Relaxed structures from a DFT study of the Al vacancy on Al-terminated D022 Al3Nb(001)

They can include metastable forms and reference structures, such as a clean host or a free molecule. Learned potentials proposed many of the starting structures, and made any amorphous part.

A slab (Al63Nb16), relaxed in r2SCAN with the first 32 atoms held:
79
Lattice="7.669 -7.669 0 7.669 7.669 0 0 0 24" pbc="T T F"
Al 7.669 -5.752 6.5
Al 5.752 -3.834 6.5
Al 9.586 -3.835 6.5
Al 3.834 -1.917 6.5
Al 7.669 -1.917 6.5
Al 11.504 -1.917 6.5
Al 1.917 0 6.5
Al 5.752 0 6.5
Al 9.586 0 6.5
Al 13.421 0 6.5
Al 3.834 1.917 6.5
Al 7.669 1.917 6.5
Al 11.504 1.917 6.5
Al 5.752 3.834 6.5
Al 9.586 3.835 6.5
Al 7.669 5.752 6.5
Nb 5.752 -5.752 8.645
Al 3.834 -3.834 8.645
Al 7.669 -3.835 8.645
Nb 1.917 -1.917 8.645
Nb 5.752 -1.917 8.645
Nb 9.586 -1.917 8.645
Al 0 0 8.645
Al 3.834 0 8.645
Al 7.669 0 8.645
Al 11.504 0 8.645
Nb 1.917 1.917 8.645
Nb 5.752 1.917 8.645
Nb 9.586 1.917 8.645
Al 3.835 3.834 8.645
Al 7.669 3.835 8.645
Nb 5.752 5.752 8.645
Al 7.669 -5.752 10.822
Al 5.755 -3.836 10.799
Al 9.584 -3.836 10.799
Al 3.835 -1.917 10.79
Al 7.669 -1.921 10.802
Al 11.504 -1.917 10.79
Al 1.915 0.002 10.799
Al 5.752 0.002 10.799
Al 9.586 0.002 10.798
Al 13.424 0.002 10.799
Al 3.832 1.917 10.799
Al 7.669 1.917 10.802
Al 11.507 1.917 10.799
Al 5.752 3.833 10.799
Al 9.586 3.832 10.798
Al 7.669 5.756 10.802
Nb 7.669 -3.814 12.941
Al 1.926 -1.911 12.937
Al 5.743 -1.924 12.937
Al 9.595 -1.924 12.937
Al 13.412 -1.911 12.937
Nb 3.842 0.002 12.937
Nb 11.496 0.002 12.936
Nb 3.842 3.833 12.937
Nb 11.496 3.832 12.936
Nb 7.67 7.648 12.941
Al 5.779 -5.752 12.986
Al 9.559 -5.752 12.989
Nb 7.669 -0.004 12.975
Al 5.75 1.917 12.97
Al 9.588 1.917 12.969
Nb 7.669 3.839 12.975
Al 5.775 -3.904 15.021
Al 9.564 -3.901 15.022
Al 7.668 -1.98 15.036
Al 3.836 -1.918 15.017
Al 11.505 -1.917 15.017
Al 1.895 0.067 15.022
Al 13.445 0.07 15.021
Al 7.668 5.814 15.036
Al 5.75 -0.013 15.063
Al 9.589 -0.014 15.062
Al 3.803 1.918 15.107
Al 7.67 1.917 15.078
Al 11.534 1.917 15.106
Al 5.75 3.847 15.062
Al 9.589 3.849 15.062
